Relaxed surfaces of NbSSe (Pnnm)

Miller indices refer to the conventional cell with roughly a = 5.9 Å, b = 12.5 Å, c = 3.4 Å. A slab's termination, or an adsorbate's site, needn't be the most stable one. Unless it was free, the lattice is the bulk crystal's, which may come from another functional.

A (010) slab (4 Nb, 4 S and 4 Se atoms, net moment 3.3 μB), relaxed in r2SCAN+rVV10:
12
Lattice="3.4126 0 0 0 5.8866 0 0 0 24.4947" pbc="T T F"
Se 1.706 1.06 7.38
S 0 4.001 7.602
Nb 0 0.082 9.105
Nb 1.706 3.024 9.112
S 1.706 1.056 10.606
Se 0 4.006 10.826
Se 0 1.88 13.669
S 1.706 4.83 13.889
Nb 1.706 2.863 15.383
Nb 0 5.805 15.39
S 0 1.885 16.893
Se 1.706 4.827 17.115
